Relaxed structures: P-421m BaSe3(100) on C2221 Y3TaO7(110)

3 cells of BaSe3(100) on 2 of Y3TaO7(110), with [010] along [001]; the film is strained by +1.6% and +1.3% in the plane and −1.2% along its normal. The learned potential PET-MAD placed the film on the substrate, for up to three pairs of terminations. DFT then relaxed up to 6 Å on each side of the interface, with the rest of the substrate held and the rest of the film rigid, and the same atoms of each slab alone.

The interface (21 Ba, 84 O, 63 Se, 12 Ta and 36 Y atoms), relaxed in r2SCAN+rVV10:
216
Lattice="0 7.4245 0 -12.8481 0 0 0 0 57.6" pbc="T T F"
O -9.116 2.911 7.107
O -2.692 2.911 7.107
O -6.574 3.998 8.28
O -0.15 3.998 8.28
O -6.636 7.154 8.266
O -0.212 7.154 8.266
O -9.013 5.577 8.375
O -2.589 5.577 8.375
O -10.273 0.383 8.545
O -3.849 0.383 8.545
Ta -8.492 3.655 8.578
Ta -2.068 3.655 8.578
Y -11.876 1.955 8.716
Y -5.452 1.955 8.716
Y -11.462 5.593 8.718
Y -5.038 5.593 8.718
Ta -8.443 7.366 8.903
Ta -2.019 7.366 8.903
O -7.814 1.823 9.249
O -1.39 1.823 9.249
O -10.462 3.604 9.328
O -4.038 3.604 9.328
O -8.434 7.16 10.748
O -2.01 7.16 10.748
O -11.773 1.746 10.844
O -5.349 1.746 10.844
O -8.305 3.871 10.781
O -1.881 3.871 10.781
O -11.733 5.653 10.9
O -5.309 5.653 10.9
Y -7.485 1.853 11.567
Y -1.061 1.853 11.567
Y -10.441 3.727 11.568
Y -4.017 3.727 11.568
Y -10.739 0 12.023
Y -4.315 0 12.023
Y -7.357 5.468 11.976
Y -0.933 5.468 11.976
O -9.542 1.867 12.593
O -3.118 1.867 12.593
O -9.446 5.568 12.647
O -3.022 5.568 12.647
O -6.532 0.188 12.852
O -0.108 0.188 12.852
O -6.658 3.405 12.948
O -0.234 3.405 12.948
O -10.857 7.236 14.346
O -4.433 7.236 14.346
O -6.94 5.568 14.431
O -0.516 5.568 14.431
O -10.906 4.02 14.496
O -4.482 4.02 14.496
Ta -12.794 0 14.846
Ta -6.37 0 14.846
Y -9.802 1.91 14.837
Y -3.378 1.91 14.837
Ta -12.786 3.712 14.834
Ta -6.362 3.712 14.834
Y -9.354 5.622 14.842
Y -2.93 5.622 14.842
O -8.249 0.308 15.184
O -1.825 0.308 15.184
O -12.216 1.856 15.248
O -5.792 1.856 15.248
O -8.299 3.524 15.334
O -1.875 3.524 15.334
O -12.498 7.117 16.732
O -6.074 7.117 16.732
O -12.624 3.9 16.828
O -6.2 3.9 16.828
O -9.71 1.856 17.033
O -3.286 1.856 17.033
O -9.627 5.568 17.091
O -3.203 5.568 17.091
Y -11.814 1.802 17.664
Y -5.39 1.802 17.664
Y -8.414 3.712 17.716
Y -1.99 3.712 17.716
Y -8.64 0 18.034
Y -2.216 0 18.034
Y -11.663 5.515 18.086
Y -5.239 5.515 18.086
O -7.426 1.856 18.659
O -1.002 1.856 18.659
O -7.343 5.568 18.717
O -0.919 5.568 18.717
O -10.853 0.188 18.922
O -4.429 0.188 18.922
O -10.979 3.405 19.018
O -4.555 3.405 19.018
O -2.319 7.24 20.409
O -8.739 7.251 20.36
O -8.786 3.964 20.469
O -2.357 3.968 20.503
O -11.266 5.563 20.498
O -4.813 5.569 20.513
Ta -4.252 0 20.903
Y -7.697 1.918 20.884
Y -1.284 1.913 20.95
Ta -10.654 3.709 20.902
Ta -4.231 3.707 20.914
Y -7.278 5.575 20.892
Y -0.853 5.578 20.912
Ta -10.675 7.409 20.897
O -10.146 1.842 21.286
O -3.718 1.848 21.297
O -6.156 0.255 21.383
O -12.583 3.496 21.368
O -6.16 3.509 21.37
O -12.564 0.258 21.455
O -10.148 7.061 22.689
O -3.854 7.142 22.766
O -10.436 3.856 22.922
O -4.041 3.868 22.938
O -7.669 1.991 23.063
O -7.646 5.441 23.057
O -1.246 5.444 23.108
O -1.294 2.021 23.162
Y -9.706 1.649 23.689
Y -12.62 3.809 23.71
Y -6.237 3.757 23.73
Y -6.633 7.403 23.787
Y -3.341 1.666 23.857
Y -0.193 7.412 23.905
Y -3.261 5.627 24.243
Y -9.609 5.597 24.258
O -11.771 5.73 24.582
O -5.412 5.739 24.625
O -11.628 1.536 24.673
O -5.423 1.676 24.688
O -8.613 0.064 24.998
O -2.203 0.052 25.061
Se -8.332 3.278 25.905
Se -3.04 3.4 26.298
Se -12.592 3.023 26.41
Ba -10.191 0.832 27.232
Ba -5.934 0.957 27.216
Se -4.992 4.296 27.394
Se -9.626 4.725 27.382
Ba -1.638 0.611 27.603
Se -0.855 4.716 27.734
Se -8.074 6.002 28.627
Se -4.081 6.006 28.733
Se -12.101 6.071 28.854
Se -3.75 2.216 29.608
Se -7.961 2.257 29.554
Se -12.175 2.253 29.686
Se -6.664 0.824 30.964
Se -2.368 0.845 31.023
Ba -5.892 4.517 31.048
Ba -10.12 4.574 31.043
Ba -1.544 4.556 31.008
Se -10.87 0.846 31.087
Se -12.233 6.835 32.403
Se -7.95 6.835 32.403
Se -3.667 6.835 32.403
Se -12.342 3.124 33.23
Se -8.059 3.124 33.23
Se -3.777 3.124 33.23
Ba -10.154 0.84 34.625
Ba -5.871 0.84 34.625
Ba -1.588 0.84 34.625
Se -9.357 4.551 34.621
Se -5.075 4.551 34.621
Se -0.792 4.551 34.621
Se -12.346 5.978 36.014
Se -8.063 5.978 36.014
Se -3.78 5.978 36.014
Se -12.229 2.266 36.846
Se -7.947 2.266 36.846
Se -3.664 2.266 36.846
Se -10.932 0.841 38.239
Se -6.649 0.841 38.239
Se -2.367 0.841 38.239
Ba -10.143 4.552 38.234
Ba -5.86 4.552 38.234
Ba -1.577 4.552 38.234
Se -12.233 6.835 39.626
Se -7.95 6.835 39.626
Se -3.667 6.835 39.626
Se -12.342 3.124 40.453
Se -8.059 3.124 40.453
Se -3.777 3.124 40.453
Ba -10.154 0.84 41.848
Ba -5.871 0.84 41.848
Ba -1.588 0.84 41.848
Se -9.357 4.551 41.843
Se -5.075 4.551 41.843
Se -0.792 4.551 41.843
Se -12.346 5.978 43.237
Se -8.063 5.978 43.237
Se -3.78 5.978 43.237
Se -12.229 2.266 44.069
Se -7.947 2.266 44.069
Se -3.664 2.266 44.069
Se -10.904 0.81 45.396
Se -6.621 0.81 45.396
Se -2.338 0.81 45.396
Ba -10.121 4.493 45.484
Ba -5.838 4.493 45.484
Ba -1.555 4.493 45.484
Se -12.223 6.783 46.768
Se -7.94 6.783 46.768
Se -3.657 6.783 46.768
Se -12.321 3.236 47.867
Se -8.039 3.236 47.867
Se -3.756 3.236 47.867
Ba -10.115 0.738 48.813
Ba -5.832 0.738 48.813
Ba -1.55 0.738 48.813
Se -9.326 4.784 49.221
Se -5.044 4.784 49.221
Se -0.761 4.784 49.221
Se -12.286 6.25 50.502
Se -8.003 6.25 50.502
Se -3.72 6.25 50.502

The strained slab of P-421m BaSe3(100) alone (21 Ba and 63 Se atoms), relaxed in r2SCAN+rVV10:
84
Lattice="0 7.4245 0 -12.8481 0 0 0 0 38.4" pbc="T T F"
Se -12.287 2.844 6.953
Se -8.004 2.845 6.953
Se -3.72 2.845 6.953
Se -9.353 4.304 8.216
Se -5.069 4.304 8.216
Se -0.786 4.304 8.217
Ba -10.113 0.905 8.619
Ba -5.83 0.905 8.619
Ba -1.547 0.904 8.619
Se -12.328 5.836 9.579
Se -8.045 5.836 9.578
Se -3.762 5.836 9.579
Se -12.206 2.274 10.673
Se -7.923 2.275 10.673
Se -3.641 2.275 10.673
Ba -10.114 4.591 11.937
Ba -5.832 4.592 11.936
Ba -1.549 4.591 11.938
Se -10.885 0.836 12.048
Se -6.602 0.836 12.048
Se -2.32 0.836 12.048
Se -12.231 6.824 13.37
Se -7.948 6.824 13.37
Se -3.665 6.824 13.37
Se -12.34 3.113 14.197
Se -8.057 3.113 14.197
Se -3.775 3.113 14.197
Ba -10.152 0.829 15.592
Ba -5.869 0.829 15.592
Ba -1.586 0.829 15.592
Se -9.355 4.541 15.587
Se -5.073 4.541 15.587
Se -0.79 4.541 15.587
Se -12.344 5.968 16.981
Se -8.061 5.968 16.981
Se -3.778 5.968 16.981
Se -12.227 2.255 17.813
Se -7.945 2.255 17.813
Se -3.662 2.255 17.813
Se -10.93 0.83 19.206
Se -6.647 0.83 19.206
Se -2.365 0.83 19.206
Ba -10.141 4.541 19.201
Ba -5.858 4.541 19.201
Ba -1.575 4.541 19.201
Se -12.231 6.824 20.593
Se -7.948 6.824 20.593
Se -3.665 6.824 20.593
Se -12.34 3.113 21.419
Se -8.057 3.113 21.419
Se -3.775 3.113 21.419
Ba -10.152 0.829 22.815
Ba -5.869 0.829 22.815
Ba -1.586 0.829 22.815
Se -9.355 4.541 22.81
Se -5.073 4.541 22.81
Se -0.79 4.541 22.81
Se -12.344 5.968 24.204
Se -8.061 5.968 24.204
Se -3.778 5.968 24.204
Se -12.227 2.255 25.035
Se -7.945 2.255 25.035
Se -3.662 2.255 25.035
Se -10.902 0.799 26.363
Se -6.619 0.799 26.363
Se -2.336 0.799 26.363
Ba -10.119 4.482 26.451
Ba -5.836 4.482 26.451
Ba -1.553 4.482 26.451
Se -12.22 6.772 27.735
Se -7.938 6.772 27.735
Se -3.655 6.772 27.735
Se -12.319 3.225 28.834
Se -8.037 3.225 28.834
Se -3.754 3.225 28.834
Ba -10.113 0.728 29.78
Ba -5.83 0.728 29.78
Ba -1.548 0.728 29.78
Se -9.324 4.773 30.187
Se -5.042 4.773 30.187
Se -0.759 4.773 30.187
Se -12.284 6.239 31.469
Se -8.001 6.239 31.469
Se -3.718 6.239 31.469

The interface (21 Ba, 84 O, 63 Se, 12 Ta and 36 Y atoms), relaxed in r2SCAN+rVV10:
216
Lattice="0 7.4245 0 -12.8481 0 0 0 0 56" pbc="T T F"
O -10.548 3.737 6.508
O -4.124 3.737 6.508
O -7.382 1.874 6.656
O -0.958 1.874 6.656
O -7.415 5.501 6.864
O -0.991 5.501 6.864
Y -9.498 1.954 7.216
Y -3.074 1.954 7.216
Y -12.584 3.684 7.362
Y -6.16 3.684 7.362
Y -9.423 5.281 7.625
Y -2.999 5.281 7.625
Y -6.603 7.416 7.704
Y -0.179 7.416 7.704
O -11.442 5.785 8.245
O -5.018 5.785 8.245
O -11.543 1.722 8.276
O -5.119 1.722 8.276
O -8.778 0.171 8.483
O -2.354 0.171 8.483
O -8.801 3.376 8.639
O -2.377 3.376 8.639
O -6.569 3.981 10.022
O -0.145 3.981 10.022
O -6.606 7.205 10.018
O -0.182 7.205 10.018
O -9.032 5.548 10.093
O -2.607 5.548 10.093
Y -11.466 5.624 10.444
Y -5.042 5.624 10.444
Y -11.878 1.871 10.46
Y -5.454 1.871 10.46
Ta -8.446 3.713 10.512
Ta -2.022 3.713 10.512
Ta -8.531 7.417 10.488
Ta -2.107 7.417 10.488
O -10.393 0.242 10.933
O -3.969 0.242 10.933
O -7.907 1.852 10.898
O -1.483 1.852 10.898
O -10.393 3.516 10.981
O -3.97 3.516 10.981
O -8.177 7.117 12.371
O -1.753 7.117 12.371
O -8.303 3.9 12.467
O -1.879 3.9 12.467
O -11.813 1.856 12.672
O -5.388 1.856 12.672
O -11.73 5.568 12.731
O -5.306 5.568 12.731
Y -7.493 1.802 13.303
Y -1.069 1.802 13.303
Y -10.516 3.712 13.356
Y -4.092 3.712 13.356
Y -10.742 0 13.673
Y -4.318 0 13.673
Y -7.341 5.515 13.725
Y -0.917 5.515 13.725
O -9.528 1.856 14.298
O -3.105 1.856 14.298
O -9.446 5.568 14.357
O -3.022 5.568 14.357
O -6.532 0.188 14.561
O -0.108 0.188 14.561
O -6.658 3.405 14.657
O -0.234 3.405 14.657
O -6.94 5.568 16.141
O -0.516 5.568 16.141
O -10.857 7.236 16.055
O -4.433 7.236 16.055
O -10.906 4.02 16.206
O -4.482 4.02 16.206
Y -9.802 1.91 16.547
Y -3.378 1.91 16.547
Ta -12.786 3.712 16.543
Ta -6.362 3.712 16.543
Ta -12.794 0 16.556
Ta -6.37 0 16.556
Y -9.354 5.622 16.552
Y -2.93 5.622 16.552
O -8.249 0.308 16.893
O -1.825 0.308 16.893
O -12.216 1.856 16.958
O -5.792 1.856 16.958
O -8.299 3.524 17.044
O -1.875 3.524 17.044
O -12.498 7.117 18.442
O -6.074 7.117 18.442
O -12.624 3.9 18.538
O -6.2 3.9 18.538
O -9.701 1.798 18.722
O -3.308 1.81 18.742
O -9.58 5.597 18.783
O -3.215 5.577 18.799
Y -11.806 1.78 19.373
Y -5.391 1.786 19.402
Y -8.421 3.696 19.382
Y -2.04 3.707 19.485
Y -11.623 5.551 19.74
Y -2.266 7.408 19.743
Y -8.662 0.012 19.791
Y -5.255 5.564 19.815
O -1.008 1.796 20.375
O -0.884 5.563 20.393
O -7.446 1.889 20.473
O -4.383 3.513 20.547
O -7.359 5.475 20.515
O -10.847 0.188 20.649
O -10.633 3.471 20.552
O -4.492 0.187 20.708
O -2.297 7.171 22.031
O -2.305 3.926 22.089
O -11.305 5.528 22.074
O -8.681 7.289 22.071
O -4.849 5.551 22.278
Ta -10.723 3.645 22.417
Ta -4.261 3.653 22.427
Y -1.33 1.798 22.548
Y -0.799 5.506 22.491
O -12.586 3.277 22.587
O -8.824 3.989 22.629
Y -7.744 1.86 22.672
Y -7.296 5.602 22.66
Ta -10.714 7.397 22.709
O -6.074 3.282 22.784
Ta -4.218 7.404 22.789
O -3.681 1.862 22.876
O -10.204 1.846 22.997
O -12.601 0.203 23.134
O -6.096 0.237 23.321
O -10.042 6.687 24.261
O -3.416 7.089 24.446
Se -3.389 4.323 25.07
Se -11.674 4.645 25.099
Se -7.189 4.652 25.438
Se -0.279 3.037 26.119
Se -8.729 3.038 26.224
Ba -1.148 6.772 26.344
Ba -5.168 6.905 26.398
Se -4.605 2.878 26.491
Ba -9.564 6.632 26.685
Se -11.833 1.631 27.564
Se -7.53 1.627 27.731
Se -3.117 1.578 27.802
Se -3.044 5.323 28.621
Se -11.714 5.306 28.683
Se -7.207 5.346 28.714
Ba -9.53 3.036 29.993
Ba -5.234 3.011 30.02
Ba -0.967 3.003 29.999
Se -1.746 6.755 30.024
Se -10.358 6.706 30.062
Se -5.947 6.786 30.107
Se -11.639 0.753 31.408
Se -7.356 0.753 31.408
Se -3.073 0.753 31.408
Se -11.748 4.464 32.235
Se -7.465 4.464 32.235
Se -3.183 4.464 32.235
Se -8.764 3.037 33.626
Se -4.481 3.037 33.626
Se -0.198 3.037 33.626
Ba -9.56 6.749 33.63
Ba -5.277 6.749 33.63
Ba -0.994 6.749 33.63
Se -11.752 1.61 35.019
Se -7.469 1.61 35.019
Se -3.187 1.61 35.019
Se -11.636 5.322 35.851
Se -7.353 5.322 35.851
Se -3.07 5.322 35.851
Ba -9.549 3.036 37.239
Ba -5.266 3.036 37.239
Ba -0.983 3.036 37.239
Se -10.338 6.747 37.245
Se -6.055 6.747 37.245
Se -1.773 6.747 37.245
Se -11.639 0.753 38.631
Se -7.356 0.753 38.631
Se -3.073 0.753 38.631
Se -11.748 4.464 39.458
Se -7.465 4.464 39.458
Se -3.183 4.464 39.458
Se -8.764 3.037 40.849
Se -4.481 3.037 40.849
Se -0.198 3.037 40.849
Ba -9.56 6.749 40.853
Ba -5.277 6.749 40.853
Ba -0.994 6.749 40.853
Se -11.752 1.61 42.242
Se -7.469 1.61 42.242
Se -3.187 1.61 42.242
Se -11.636 5.322 43.074
Se -7.353 5.322 43.074
Se -3.07 5.322 43.074
Se -10.31 6.778 44.401
Se -6.027 6.778 44.401
Se -1.744 6.778 44.401
Ba -9.527 3.095 44.489
Ba -5.244 3.095 44.489
Ba -0.962 3.095 44.489
Se -11.629 0.805 45.774
Se -7.346 0.805 45.774
Se -3.063 0.805 45.774
Se -11.727 4.352 46.873
Se -7.445 4.352 46.873
Se -3.162 4.352 46.873
Ba -9.521 6.85 47.818
Ba -5.238 6.85 47.818
Ba -0.956 6.85 47.818
Se -8.732 2.804 48.226
Se -4.45 2.804 48.226
Se -0.167 2.804 48.226
Se -11.692 1.338 49.508
Se -7.409 1.338 49.508
Se -3.126 1.338 49.508
